Relaxed point defects in Cd5OS4 (I-4m2)

Each is one defect in a periodic cell, named by the atoms that it adds and removes. Nearby atoms may have rearranged, and its site needn't be the most stable one. Unless it was free, the lattice is the bulk crystal's, which may come from another functional.

Bi in place of one S atom (BiCd90O18S71, atomic moments summing to 0.7 μB), relaxed in r2SCAN:
180
Lattice="-10.2317 -2.0463 -13.8195 -2.0463 -10.2317 13.8195 -6.139 10.2317 13.8195" pbc="T T T"
S -8.183 -2.083 -9.324
Cd -10.235 -2.043 -7.85
O -10.226 -4.095 -6.919
O -10.228 -0.004 -6.907
Cd -8.186 -4.075 -5.976
Cd -12.265 -0.005 -5.973
Cd -8.183 0.005 -5.969
S -12.279 -2.052 -4.491
S -8.188 -2.037 -4.483
S -12.268 2.036 -4.48
Cd -10.259 -6.128 -2.975
Cd -10.234 -2.041 -2.996
Cd -6.138 -2.037 -3.001
Cd -10.219 2.055 -2.996
S -10.23 -8.195 -1.505
S -10.243 -4.084 -1.495
S -6.109 -4.1 -1.523
S -10.23 0.006 -1.499
S -6.141 0.002 -1.497
S -2.054 -0.012 -1.494
S -14.348 4.104 -1.475
S -10.221 4.108 -1.512
Cd -8.16 -4.135 -0.052
Cd -12.267 -8.22 0.006
Cd -12.315 -4.132 -0.036
Cd -4.095 -4.071 0.018
Cd -12.267 -0.005 0.014
Cd -8.193 -0.002 0.013
Cd -4.101 0.003 0.005
Cd -12.275 4.138 -0.03
S -8.16 -2.099 1.445
S -12.297 2.091 1.45
S -8.154 2.095 1.447
S -12.277 -10.257 1.508
S -12.277 -6.164 1.484
S -8.183 -6.156 1.483
S -12.31 -2.095 1.455
S -4.11 -2.033 1.519
S -4.106 2.04 1.516
S -16.375 6.134 1.502
S -12.271 6.164 1.494
Cd -10.233 -2.279 2.903
Cd -10.225 2.256 2.912
Cd -10.221 -10.286 2.992
Cd -10.229 -6.245 2.98
Cd -14.316 -6.138 2.987
Cd -6.141 -6.122 2.984
Cd -14.307 -2.042 3.015
Cd -6.17 -2.038 3.013
Cd -2.05 -2.036 2.998
Cd -14.294 2.037 3.006
Cd -6.162 2.042 3.014
Cd -2.051 2.042 3.001
Cd -14.319 6.12 2.987
Cd -10.219 6.243 2.985
S -10.229 -8.257 4.5
S -14.31 -8.181 4.478
S -6.142 -8.153 4.489
S -10.233 -4.237 4.513
S -14.319 -4.098 4.487
S -6.148 -4.09 4.488
S -2.046 -4.094 4.472
S -14.252 -0.001 4.518
Bi -10.223 -0.005 4.541
S -6.209 0.002 4.521
S -2.056 0.002 4.498
S -14.315 4.083 4.487
S -6.141 4.101 4.484
S -10.227 4.224 4.51
Cd -4.091 -4.096 5.949
Cd -16.373 4.1 5.949
Cd -4.084 4.101 5.945
Cd -12.278 -8.185 5.981
Cd -8.184 -8.19 5.982
Cd -12.282 -4.102 5.982
Cd -8.184 -4.1 5.986
Cd -16.342 0.001 5.954
Cd -4.119 0.005 5.958
Cd -12.278 4.102 5.981
Cd -8.179 4.104 5.981
Cd -12.281 8.189 5.984
Cd -12.449 -0.002 6.35
Cd -8.01 0.006 6.359
O -8.184 -10.233 6.923
O -12.288 -6.153 6.927
O -8.179 -6.155 6.922
O -4.093 -6.138 6.894
O -4.066 -2.049 6.892
O -16.387 2.051 6.893
O -4.069 2.056 6.897
O -12.282 6.15 6.925
O -8.171 6.155 6.92
O -12.346 -2.121 7.024
O -8.112 -2.118 7.024
O -12.339 2.116 7.02
O -8.108 2.126 7.024
Cd -6.135 -10.239 7.846
Cd -14.331 -6.158 7.849
Cd -6.133 -6.165 7.833
Cd -10.231 -6.139 7.845
Cd -2.055 -6.14 7.833
Cd -10.228 -2.033 7.818
Cd -2.031 -2.048 7.842
Cd -10.223 2.035 7.816
Cd -10.226 6.138 7.84
Cd -6.128 6.155 7.843
Cd -14.414 -2.133 7.924
Cd -6.041 -2.126 7.919
Cd -14.41 2.127 7.92
Cd -6.043 2.142 7.928
S -10.224 -8.18 9.331
S -6.129 -8.198 9.333
S -10.226 -4.08 9.312
S -2.046 -4.098 9.325
S -14.315 -0.001 9.295
S -10.227 0.003 9.333
S -6.145 0.006 9.289
S -10.213 4.083 9.31
S -10.232 8.181 9.328
S -14.353 -4.158 9.391
S -6.114 -4.164 9.37
S -14.34 4.155 9.383
S -6.11 4.168 9.398
Cd -8.178 -8.188 10.819
Cd -4.088 -8.204 10.821
Cd -16.419 -4.096 10.845
Cd -12.26 -4.084 10.805
Cd -8.188 -4.074 10.805
Cd -4.067 -4.14 10.845
Cd -16.363 0.003 10.805
Cd -12.276 0.002 10.811
Cd -8.175 0.012 10.813
Cd -4.1 0.002 10.808
Cd -12.248 4.087 10.797
Cd -8.193 4.102 10.826
Cd -8.196 8.176 10.824
Cd -4.052 4.102 10.862
S -4.087 -6.176 12.341
S -8.156 -6.127 12.296
S -4.124 -2.059 12.293
S -16.377 -2.032 12.316
S -12.277 -2.04 12.308
S -8.179 -2.033 12.311
S -12.272 2.046 12.306
S -4.088 2.032 12.326
S -8.176 2.051 12.319
S -8.192 6.142 12.335
Cd -6.142 -6.151 13.831
Cd -10.202 -6.098 13.778
Cd -14.325 -2.039 13.803
Cd -10.229 -2.023 13.802
Cd -6.146 -2.042 13.827
Cd -14.317 2.04 13.802
Cd -6.135 2.041 13.824
Cd -10.229 2.057 13.807
Cd -6.159 6.117 13.845
Cd -6.145 10.219 13.815
S -10.225 -4.065 15.299
S -6.136 -4.094 15.315
S -14.319 0.001 15.308
S -10.224 0.016 15.31
S -6.127 0 15.331
S -10.229 4.097 15.314
S -6.126 4.074 15.34
Cd -8.187 -4.092 16.806
Cd -12.272 0.05 16.805
Cd -8.18 0.002 16.816
Cd -8.186 4.082 16.817
S -12.278 -1.973 18.321
S -8.194 -2.047 18.298
S -8.174 2.043 18.314
Cd -6.146 -2.052 19.767
Cd -10.229 -2.042 19.799
Cd -10.231 2.047 19.781
O -6.136 -4.092 20.719
O -10.232 0.009 20.726
O -6.156 -0.004 20.712
Cd -8.194 0.011 21.656
S -8.203 -2.029 23.146
S -8.182 2.053 23.146

As in place of one S atom (AsCd45O9S35, charge +1), relaxed in r2SCAN:
90
Lattice="12.2781 0 0 0 12.2781 0 6.139 6.139 13.8195" pbc="T T T"
Cd 4.063 4.033 0.01
Cd 8.202 4.063 0.024
Cd 12.265 4.144 0.008
Cd 12.247 8.175 0.013
S 8.239 1.958 1.437
S 12.153 10.269 1.44
S 4.089 1.968 1.49
S 12.31 2.086 1.489
S 4.068 6.074 1.497
S 8.179 6.101 1.525
S 12.269 6.165 1.536
S 3.94 10.173 1.453
S 8.181 10.166 1.474
Cd 6.054 10.48 2.655
Cd 6.188 1.794 2.89
Cd 1.864 10.314 2.95
Cd 10.255 2.039 2.964
Cd 2.054 2.136 3.008
Cd 6.12 5.944 2.969
Cd 10.22 6.147 3.024
Cd 2.056 6.188 3.014
Cd 10.192 10.243 3.039
S 6.319 3.792 4.341
S 10.287 4.071 4.445
S 14.159 8.269 4.447
S 2.141 4.163 4.541
S 10.093 8.197 4.498
S 6.118 12.085 4.521
S 2.032 12.333 4.464
S 10.218 12.297 4.48
As 5.777 7.312 5.159
Cd 4.011 9.058 5.496
Cd 4.31 4.084 5.803
Cd 8.251 4.027 5.943
Cd 12.307 4.094 5.912
Cd 12.151 8.257 5.943
Cd 8.087 8.125 6.023
Cd 8.204 12.252 5.996
Cd 12.262 12.316 5.959
Cd 4.058 12.533 5.961
O 5.024 6.152 6.366
O 12.173 6.167 6.84
O 8.166 10.217 6.909
O 12.225 10.275 6.913
O 8.212 14.279 6.926
O 12.292 14.358 6.902
O 8.345 5.988 6.95
O 3.99 10.576 6.994
O 4.124 14.474 6.96
Cd 6.105 10.234 7.814
Cd 14.322 14.413 7.831
Cd 10.184 10.231 7.866
Cd 14.221 10.354 7.894
Cd 6.193 14.333 7.887
Cd 10.257 14.322 7.863
Cd 10.244 6.096 7.959
Cd 6.457 6.119 8.065
Cd 13.763 6.235 8.249
S 6.121 12.268 9.323
S 10.216 12.276 9.341
S 6.139 8.229 9.351
S 10.265 8.191 9.365
S 14.336 8.311 9.39
S 14.282 12.395 9.36
S 6.159 16.33 9.403
S 10.29 16.317 9.408
S 14.36 16.423 9.368
Cd 8.19 8.225 10.828
Cd 8.159 12.263 10.81
Cd 12.242 12.279 10.836
Cd 16.355 12.283 10.8
Cd 12.267 8.24 10.916
Cd 16.412 8.207 10.859
Cd 8.224 16.319 10.864
Cd 12.315 16.305 10.901
Cd 16.409 16.368 10.875
S 8.15 6.141 12.274
S 12.273 6.123 12.326
S 16.39 6.152 12.304
S 8.171 10.241 12.334
S 16.365 10.26 12.326
S 8.148 14.282 12.342
S 16.353 14.31 12.326
S 12.274 10.27 12.38
S 12.262 14.287 12.38
Cd 10.173 6.111 13.754
Cd 6.146 6.199 13.811
Cd 10.193 14.221 13.808
Cd 14.326 14.229 13.815
Cd 14.356 18.356 13.762

As in place of one S atom (AsCd45O9S35, charge +3), loosely relaxed in r2SCAN:
90
Lattice="12.2781 0 0 0 12.2781 0 6.139 6.139 13.8195" pbc="T T T"
Cd 12.278 4.162 0.008
Cd 4.107 8.109 0.016
Cd 0.006 8.216 0.009
Cd 4.118 4.069 0.09
S 8.173 1.94 1.439
S 12.254 2.07 1.431
S 8.237 6.087 1.437
S 8.266 10.19 1.427
S 4.05 1.954 1.493
S 12.323 6.194 1.532
S 3.994 10.197 1.463
S 12.314 10.261 1.499
S 4.199 6.132 1.598
Cd 6.138 10.528 2.555
Cd 6.135 1.68 2.865
Cd 1.966 2.05 2.933
Cd 10.227 2.071 2.904
Cd 6.278 5.763 2.936
Cd 2.101 6.178 2.983
Cd 10.249 6.222 2.964
Cd 10.287 10.277 2.963
Cd 2.013 10.267 3.053
S 6.116 3.683 4.385
S 10.188 4.13 4.393
S 10.239 12.328 4.43
S 14.241 4.125 4.464
S 2.132 8.187 4.548
S 10.125 8.256 4.498
S 6.174 11.989 4.548
S 2.056 12.328 4.506
As 6.867 6.932 5.32
Cd 4.001 3.422 5.561
Cd 8.175 3.81 5.801
Cd 8.067 9.116 5.779
Cd 12.179 4.046 5.919
Cd 12.238 8.313 5.864
Cd 12.251 12.329 5.942
Cd 8.259 12.511 5.935
Cd 4.08 12.187 5.977
Cd 4 8.433 6.132
O 5.336 6.738 6.235
O 7.874 5.984 6.531
O 12.004 6.189 6.709
O 12.278 10.29 6.901
O 12.236 14.346 6.928
O 4.059 14.144 7.016
O 4.117 10.304 7.11
O 8.259 10.675 7.149
O 8.168 14.353 7.071
Cd 9.967 6.262 7.563
Cd 14.235 10.316 7.948
Cd 6.104 14.303 7.949
Cd 14.243 14.291 7.902
Cd 10.334 10.356 8.008
Cd 10.256 14.376 7.993
Cd 6.187 10.386 8.058
Cd 6.24 6.145 8.216
Cd 13.489 6.143 8.223
S 10.146 4.296 9.2
S 10.175 8.163 9.227
S 14.334 8.177 9.295
S 14.273 16.381 9.313
S 6.169 8.285 9.416
S 14.309 12.309 9.425
S 6.075 16.332 9.407
S 6.137 12.375 9.518
S 10.269 12.37 9.464
Cd 12.208 8.201 10.804
Cd 8.196 16.347 10.831
Cd 12.157 16.356 10.784
Cd 16.369 8.202 10.861
Cd 8.24 8.272 10.896
Cd 8.218 12.308 10.922
Cd 12.296 12.274 10.937
Cd 16.341 12.292 10.914
Cd 16.288 16.36 10.872
S 12.228 6.129 12.27
S 16.385 6.142 12.287
S 8.135 6.152 12.253
S 12.25 10.19 12.345
S 16.372 10.226 12.343
S 12.249 14.372 12.329
S 8.23 10.274 12.405
S 16.369 14.347 12.363
S 8.206 14.366 12.373
Cd 10.15 6.112 13.732
Cd 14.322 6.097 13.693
Cd 6.139 6.146 13.799
Cd 14.321 10.146 13.795
Cd 14.298 14.265 13.776

As in place of one S atom (AsCd45O9S35, charge +2, atomic moments summing to 0.6 μB), relaxed in r2SCAN:
90
Lattice="12.2781 0 0 0 12.2781 0 6.139 6.139 13.8195" pbc="T T T"
Cd 0.005 0.054 0.01
Cd 4.078 4.032 0.02
Cd 8.208 4.041 0
Cd 12.27 4.142 0.013
Cd 12.247 8.186 0.01
S 8.238 1.951 1.435
S 8.204 10.175 1.446
S 4.088 1.966 1.496
S 12.298 2.088 1.498
S 4.097 6.089 1.512
S 8.22 6.101 1.487
S 12.289 6.173 1.534
S 3.953 10.182 1.454
S 12.182 10.26 1.462
Cd 6.081 10.534 2.594
Cd 6.188 1.75 2.875
Cd 6.183 5.816 2.884
Cd 10.246 2.038 2.973
Cd 2.045 2.12 3.001
Cd 10.241 6.138 3.01
Cd 2.063 6.168 3.001
Cd 1.897 10.301 2.965
Cd 10.198 10.256 3.022
S 6.317 3.747 4.342
S 10.275 4.08 4.457
S 2.127 4.157 4.536
S 2.011 8.247 4.478
S 10.099 8.198 4.48
S 6.107 12.052 4.531
S 2.034 12.325 4.469
S 10.215 12.292 4.489
As 5.734 7.198 5.122
Cd 4.053 9.039 5.656
Cd 4.285 3.975 5.762
Cd 8.241 4.034 5.937
Cd 12.304 4.091 5.919
Cd 12.195 8.26 5.908
Cd 8.196 12.277 5.978
Cd 12.266 12.321 5.954
Cd 4.05 12.514 5.961
Cd 8.177 8.189 6.107
O 5.051 6.084 6.324
O 12.15 6.182 6.817
O 8.252 6.086 6.88
O 8.139 10.224 6.917
O 12.227 10.265 6.893
O 8.205 14.297 6.923
O 12.289 14.358 6.901
O 4.12 14.437 6.984
O 4.005 10.592 7.068
Cd 14.311 14.406 7.846
Cd 10.204 6.113 7.896
Cd 6.114 10.311 7.903
Cd 10.203 10.254 7.873
Cd 14.192 10.367 7.931
Cd 6.195 14.336 7.893
Cd 10.257 14.327 7.857
Cd 6.423 6.119 8.127
Cd 13.713 6.225 8.261
S 6.137 8.249 9.343
S 10.234 8.189 9.331
S 10.206 12.288 9.336
S 14.33 8.299 9.375
S 6.133 12.321 9.38
S 14.28 12.402 9.38
S 6.145 16.326 9.411
S 10.242 16.353 9.36
S 14.341 16.42 9.367
Cd 8.189 8.234 10.846
Cd 8.179 12.275 10.845
Cd 12.231 12.279 10.84
Cd 16.346 12.292 10.823
Cd 12.247 8.238 10.89
Cd 16.398 8.207 10.858
Cd 8.214 16.325 10.879
Cd 12.27 16.322 10.872
Cd 16.383 16.37 10.878
S 8.139 6.148 12.278
S 12.26 6.131 12.312
S 16.406 6.155 12.298
S 16.379 10.257 12.322
S 16.355 14.322 12.33
S 8.182 10.247 12.35
S 12.272 10.262 12.369
S 8.157 14.297 12.357
S 12.248 14.304 12.354
Cd 10.166 6.118 13.748
Cd 14.356 18.367 13.73
Cd 10.205 14.237 13.81
Cd 14.311 14.245 13.786

As in place of one S atom (AsCd90O18S71, charge -1), relaxed in r2SCAN:
180
Lattice="-10.2317 -2.0463 -13.8195 -2.0463 -10.2317 13.8195 -6.139 10.2317 13.8195" pbc="T T T"
S -8.177 -2.06 -9.331
Cd -10.216 -2.046 -7.839
O -10.221 -4.094 -6.905
O -10.221 -0.001 -6.904
Cd -8.178 -4.092 -5.966
Cd -12.258 0.005 -5.957
Cd -8.179 0.007 -5.963
S -12.267 -2.047 -4.479
S -8.187 -2.041 -4.484
S -12.268 2.049 -4.476
Cd -10.237 -6.136 -2.986
Cd -10.226 -2.035 -2.979
Cd -6.139 -2.046 -2.994
Cd -10.225 2.05 -2.982
S -10.239 -8.189 -1.494
S -10.235 -4.092 -1.494
S -6.127 -4.11 -1.519
S -10.228 0.007 -1.484
S -6.147 0.002 -1.494
S -2.053 -0.009 -1.499
S -14.331 4.099 -1.487
S -10.226 4.118 -1.514
Cd -12.283 -8.202 0.004
Cd -12.286 -4.103 0.002
Cd -8.173 -4.107 -0.013
Cd -4.094 -4.093 -0.002
Cd -12.267 0.002 0.041
Cd -8.189 0.002 0.039
Cd -4.1 -0.002 0.006
Cd -0.008 -0.011 0.004
Cd -12.27 4.106 -0.007
S -12.279 -10.246 1.503
S -12.281 -6.158 1.495
S -8.181 -6.155 1.49
S -12.273 -2.072 1.493
S -8.185 -2.077 1.484
S -4.095 -2.051 1.5
S -4.095 2.05 1.497
S -12.268 2.077 1.489
S -8.187 2.078 1.487
S -16.374 6.13 1.499
S -12.278 6.156 1.492
Cd -10.228 -10.254 2.995
Cd -10.23 -6.176 2.994
Cd -14.325 -6.138 3
Cd -6.14 -6.133 2.997
Cd -14.304 -2.043 3.002
Cd -6.161 -2.044 3.002
Cd -2.051 -2.049 3.001
Cd -14.299 2.04 2.999
Cd -6.16 2.043 3.002
Cd -2.053 2.045 3.001
Cd -14.321 6.127 2.995
Cd -10.228 6.171 2.993
Cd -10.229 -2.047 3.056
Cd -10.229 2.034 3.062
S -14.321 -8.188 4.49
S -10.234 -8.222 4.49
S -6.152 -8.177 4.489
S -10.233 -4.17 4.498
S -14.326 -4.098 4.487
S -6.139 -4.096 4.489
S -2.047 -4.095 4.493
S -14.399 0 4.484
S -6.059 0 4.483
S -2.019 -0.002 4.489
S -14.325 4.092 4.487
S -6.136 4.098 4.487
S -10.231 4.164 4.497
As -10.23 -0.009 4.583
Cd -12.275 -8.184 5.978
Cd -8.193 -8.184 5.978
Cd -12.275 -4.089 5.985
Cd -8.19 -4.088 5.983
Cd -4.098 -4.086 5.973
Cd -16.404 0.002 5.989
Cd -12.341 0.003 5.975
Cd -8.116 0.002 5.968
Cd -4.054 0.002 5.995
Cd -16.366 4.092 5.971
Cd -12.274 4.093 5.982
Cd -8.187 4.092 5.981
Cd -4.093 4.092 5.971
Cd -12.274 8.187 5.978
O -8.185 -10.231 6.916
O -12.282 -6.15 6.919
O -8.183 -6.15 6.918
O -4.099 -6.135 6.91
O -8.12 -2.085 6.948
O -4.063 -2.049 6.927
O -16.392 2.053 6.924
O -8.121 2.087 6.947
O -4.064 2.053 6.925
O -12.279 6.152 6.92
O -8.177 6.152 6.916
O -12.334 -2.085 6.951
O -12.334 2.09 6.951
Cd -10.225 -1.973 7.733
Cd -10.226 1.978 7.736
Cd -14.323 -6.14 7.85
Cd -6.143 -6.139 7.847
Cd -10.227 6.116 7.847
Cd -6.134 6.136 7.845
Cd -6.142 -10.239 7.851
Cd -10.231 -6.117 7.85
Cd -2.061 -6.135 7.853
Cd -14.353 -2.06 7.871
Cd -6.103 -2.057 7.872
Cd -2.024 -2.049 7.863
Cd -14.352 2.06 7.87
Cd -6.104 2.063 7.872
S -10.233 -8.172 9.33
S -6.145 -8.191 9.33
S -6.123 -4.11 9.346
S -2.046 -4.097 9.341
S -10.229 -4.036 9.282
S -14.342 0 9.34
S -10.229 0.001 9.333
S -6.119 0.002 9.34
S -10.222 4.039 9.284
S -10.235 8.173 9.326
S -14.343 -4.109 9.352
S -14.336 4.108 9.353
S -6.118 4.111 9.356
Cd -8.192 -8.183 10.826
Cd -4.104 -8.194 10.822
Cd -16.387 -4.097 10.829
Cd -12.256 -4.078 10.785
Cd -8.204 -4.074 10.788
Cd -4.09 -4.106 10.833
Cd -16.382 -0.001 10.825
Cd -12.271 0.001 10.799
Cd -8.188 0.004 10.802
Cd -4.084 0.004 10.834
Cd -12.25 4.079 10.787
Cd -8.2 4.081 10.796
Cd -4.078 4.095 10.841
Cd -8.194 8.174 10.821
S -4.095 -6.154 12.327
S -8.182 -6.119 12.3
S -4.097 -2.054 12.318
S -16.382 -2.045 12.324
S -12.281 -2.042 12.309
S -8.183 -2.041 12.31
S -12.277 2.045 12.309
S -8.18 2.047 12.316
S -4.077 2.046 12.337
S -8.189 6.125 12.314
Cd -10.226 -6.126 13.809
Cd -6.152 -6.139 13.817
Cd -14.323 -2.043 13.807
Cd -10.232 -2.034 13.804
Cd -6.145 -2.044 13.816
Cd -14.319 2.041 13.807
Cd -10.231 2.048 13.808
Cd -6.139 2.044 13.82
Cd -6.148 6.125 13.822
S -10.227 -4.073 15.307
S -6.139 -4.092 15.314
S -14.323 -0.001 15.311
S -10.229 0.006 15.314
S -6.136 -0.003 15.318
S -10.23 4.089 15.316
S -6.136 4.087 15.324
Cd -8.188 -4.095 16.818
Cd -12.276 0.016 16.812
Cd -8.181 -0.001 16.817
Cd -8.182 4.09 16.819
S -12.28 -2.013 18.31
S -8.189 -2.045 18.31
S -8.213 2.045 18.31
Cd -10.235 -2.044 19.794
Cd -6.137 -2.043 19.79
Cd -10.249 2.05 19.796
O -6.135 -4.092 20.728
O -10.24 0.004 20.733
O -6.161 -0.003 20.743
Cd -8.2 -0.003 21.673
S -8.195 -2.048 23.153
S -8.197 2.047 23.153

As in place of one S atom (AsCd90O18S71, atomic moments summing to 0.6 μB), relaxed in r2SCAN:
180
Lattice="-10.2317 -2.0463 -13.8195 -2.0463 -10.2317 13.8195 -6.139 10.2317 13.8195" pbc="T T T"
S -8.194 -2.06 -9.32
Cd -10.243 -2.043 -7.847
O -10.232 -4.089 -6.912
O -10.231 -0.001 -6.91
Cd -8.187 -4.082 -5.976
Cd -12.274 -0.006 -5.978
Cd -8.183 0.002 -5.976
S -12.279 -2.048 -4.491
S -8.187 -2.039 -4.491
S -12.276 2.036 -4.492
Cd -10.247 -6.138 -2.995
Cd -10.232 -2.043 -2.997
Cd -6.139 -2.042 -3.002
Cd -10.231 2.046 -2.998
S -10.235 -8.19 -1.499
S -10.238 -4.093 -1.502
S -6.126 -4.093 -1.508
S -10.231 0.003 -1.502
S -6.145 0.003 -1.499
S -2.051 -0.005 -1.497
S -14.336 4.097 -1.493
S -10.231 4.098 -1.508
Cd -12.282 -8.203 0.006
Cd -12.294 -4.118 -0.014
Cd -8.18 -4.115 -0.018
Cd -4.095 -4.082 0.012
Cd -12.268 -0.001 0.013
Cd -8.194 -0.001 0.014
Cd -4.101 0 0.003
Cd -0.005 -0.009 0.004
Cd -12.28 4.113 -0.013
S -12.279 -10.246 1.511
S -12.281 -6.156 1.501
S -8.181 -6.151 1.5
S -12.288 -2.076 1.473
S -8.184 -2.074 1.475
S -4.104 -2.037 1.52
S -4.104 2.041 1.519
S -12.278 2.073 1.474
S -8.177 2.076 1.472
S -16.372 6.133 1.509
S -12.279 6.151 1.5
Cd -10.229 -10.254 3.003
Cd -10.231 -6.189 2.997
Cd -14.324 -6.137 3.005
Cd -6.139 -6.132 3.003
Cd -10.238 -2.102 2.989
Cd -14.302 -2.047 3.008
Cd -6.166 -2.042 3.008
Cd -2.048 -2.046 3.007
Cd -14.297 2.044 3.005
Cd -6.164 2.042 3.009
Cd -2.049 2.047 3.008
Cd -10.225 2.101 2.988
Cd -14.322 6.131 3.003
Cd -10.23 6.189 2.996
S -14.323 -8.183 4.496
S -10.235 -8.223 4.503
S -6.14 -8.173 4.496
S -10.236 -4.166 4.496
S -14.329 -4.094 4.497
S -6.145 -4.089 4.496
S -2.052 -4.093 4.493
S -14.236 0 4.513
As -10.227 0.001 4.487
S -6.234 0.002 4.516
S -2.071 0.002 4.501
S -14.328 4.09 4.495
S -6.141 4.094 4.495
S -10.232 4.168 4.493
Cd -12.28 -8.184 5.981
Cd -8.186 -8.185 5.978
Cd -12.279 -4.103 5.975
Cd -8.19 -4.101 5.976
Cd -4.097 -4.091 5.97
Cd -16.334 0.003 5.951
Cd -4.135 0.005 5.955
Cd -16.375 4.099 5.969
Cd -12.278 4.107 5.972
Cd -8.187 4.107 5.973
Cd -4.093 4.1 5.969
Cd -12.284 8.191 5.978
Cd -12.289 -0.004 6.16
Cd -8.175 0.008 6.168
O -8.183 -10.229 6.913
O -12.282 -6.146 6.924
O -8.179 -6.146 6.919
O -4.088 -6.138 6.903
O -4.086 -2.038 6.896
O -16.369 2.044 6.896
O -4.085 2.047 6.897
O -12.28 6.15 6.919
O -8.175 6.151 6.917
O -12.296 -2.083 6.971
O -8.156 -2.079 6.968
O -12.292 2.081 6.963
O -8.15 2.091 6.976
Cd -6.135 -10.235 7.84
Cd -6.132 -6.152 7.84
Cd -14.326 -6.149 7.848
Cd -10.229 -6.144 7.842
Cd -2.043 -6.146 7.835
Cd -2.044 -2.043 7.841
Cd -10.227 6.143 7.838
Cd -6.132 6.146 7.845
Cd -14.355 -2.083 7.88
Cd -10.224 -2.063 7.858
Cd -6.099 -2.08 7.879
Cd -14.353 2.081 7.874
Cd -10.223 2.06 7.856
Cd -6.095 2.088 7.885
S -10.234 -8.186 9.326
S -6.141 -8.194 9.326
S -10.229 -4.108 9.334
S -6.129 -4.122 9.34
S -2.049 -4.097 9.316
S -14.319 -0.002 9.315
S -10.226 -0.003 9.332
S -6.14 0.002 9.314
S -14.33 4.117 9.346
S -10.22 4.105 9.331
S -10.23 8.185 9.324
S -14.338 -4.121 9.352
S -6.124 4.123 9.356
Cd -8.189 -8.186 10.818
Cd -4.098 -8.193 10.818
Cd -16.392 -4.097 10.829
Cd -12.274 -4.091 10.816
Cd -8.184 -4.085 10.818
Cd -4.085 -4.11 10.826
Cd -16.373 -0.002 10.817
Cd -12.275 0 10.821
Cd -8.182 0.004 10.823
Cd -4.093 0.003 10.82
Cd -12.266 4.092 10.815
Cd -8.185 4.099 10.827
Cd -4.076 4.096 10.836
Cd -8.188 8.181 10.819
S -4.098 -6.153 12.329
S -8.175 -6.133 12.309
S -4.109 -2.053 12.306
S -16.376 -2.046 12.321
S -12.279 -2.046 12.319
S -8.181 -2.04 12.322
S -12.275 2.046 12.319
S -8.18 2.05 12.323
S -4.088 2.045 12.323
S -8.184 6.143 12.332
Cd -10.224 -6.118 13.803
Cd -6.146 -6.145 13.831
Cd -14.327 -2.044 13.816
Cd -10.231 -2.036 13.818
Cd -6.139 -2.041 13.83
Cd -14.324 2.04 13.818
Cd -6.135 2.046 13.824
Cd -10.23 2.053 13.822
Cd -6.141 6.128 13.836
S -10.229 -4.079 15.316
S -6.14 -4.092 15.325
S -14.323 -0.003 15.322
S -10.227 0.007 15.324
S -6.129 0.005 15.335
S -10.228 4.097 15.326
S -6.127 4.082 15.339
Cd -8.188 -4.096 16.823
Cd -12.276 0.019 16.82
Cd -8.182 -0.002 16.824
Cd -8.182 4.092 16.824
S -12.285 -2.009 18.321
S -8.194 -2.048 18.313
S -8.168 2.046 18.317
Cd -10.236 -2.04 19.797
Cd -6.145 -2.045 19.788
Cd -10.227 2.05 19.787
O -6.136 -4.089 20.727
O -10.228 0.008 20.725
O -6.138 0.008 20.717
Cd -8.183 0.006 21.655
S -8.189 -2.037 23.142
S -8.187 2.045 23.146

Si in place of one S atom (Cd45O9S35Si, charge -2), loosely relaxed in r2SCAN:
90
Lattice="12.2781 0 0 0 12.2781 0 6.139 6.139 13.8195" pbc="T T T"
Cd 8.196 4.134 0.004
Cd 4.048 8.188 0.063
Cd 8.229 8.191 0.065
S 12.276 2.042 1.444
S 4.076 2.041 1.452
S 8.201 2.054 1.455
S 4.098 6.113 1.509
S 8.138 6.129 1.524
S 12.256 6.125 1.469
S 12.289 10.24 1.472
S 4.131 10.253 1.516
S 8.164 10.262 1.515
Cd 6.138 2.038 2.943
Cd 2.038 2.042 2.961
Cd 10.238 2.044 2.964
Cd 2.035 6.13 2.98
Cd 10.198 6.136 2.989
Cd 2.074 10.231 2.984
Cd 10.227 10.234 2.978
Cd 6.102 6.264 3.187
Cd 6.152 10.08 3.193
S 10.364 8.187 4.446
S 14.212 8.178 4.444
S 6.137 4.014 4.473
S 2.044 4.073 4.457
S 10.242 4.074 4.46
S 2.048 12.29 4.457
S 6.146 12.338 4.467
S 10.245 12.291 4.458
Si 6.157 8.172 4.782
Cd 12.284 4.094 5.944
Cd 3.984 8.161 5.917
Cd 8.32 8.196 5.931
Cd 12.286 12.28 5.944
Cd 4.1 4.074 5.97
Cd 8.18 4.086 5.964
Cd 4.109 12.291 5.963
Cd 8.183 12.299 5.964
Cd 12.289 8.184 6.055
O 3.977 6.047 6.946
O 8.304 6.055 6.943
O 12.284 6.113 6.937
O 3.996 10.309 6.923
O 8.305 10.327 6.944
O 12.289 10.259 6.936
O 4.071 14.32 6.935
O 8.21 14.33 6.931
O 12.281 14.326 6.899
Cd 6.142 6.318 7.55
Cd 6.147 10.073 7.561
Cd 10.264 6.094 7.908
Cd 14.298 6.091 7.921
Cd 10.27 10.291 7.904
Cd 14.317 10.282 7.893
Cd 6.141 14.329 7.865
Cd 10.242 14.331 7.852
Cd 14.318 14.323 7.858
S 6.135 4.207 9.199
S 6.133 12.179 9.205
S 6.128 8.193 9.316
S 10.25 8.194 9.334
S 14.295 8.194 9.339
S 10.263 12.326 9.399
S 14.29 12.314 9.397
S 10.262 16.334 9.402
S 14.288 16.325 9.407
Cd 8.161 8.185 10.771
Cd 12.271 8.189 10.838
Cd 16.38 8.196 10.785
Cd 8.125 12.28 10.752
Cd 16.424 12.282 10.758
Cd 8.122 16.368 10.752
Cd 16.428 16.371 10.757
Cd 12.279 12.315 10.907
Cd 12.273 16.338 10.917
S 8.188 6.133 12.278
S 16.372 6.137 12.283
S 12.279 6.153 12.341
S 8.178 10.238 12.278
S 12.274 10.227 12.342
S 16.359 10.247 12.291
S 8.177 14.323 12.29
S 16.376 14.325 12.293
S 12.277 14.322 12.433
Cd 6.143 6.127 13.775
Cd 6.133 10.236 13.774
Cd 10.205 10.249 13.809
Cd 6.139 14.322 13.805
Cd 10.212 18.388 13.811
Cd 14.346 18.401 13.814
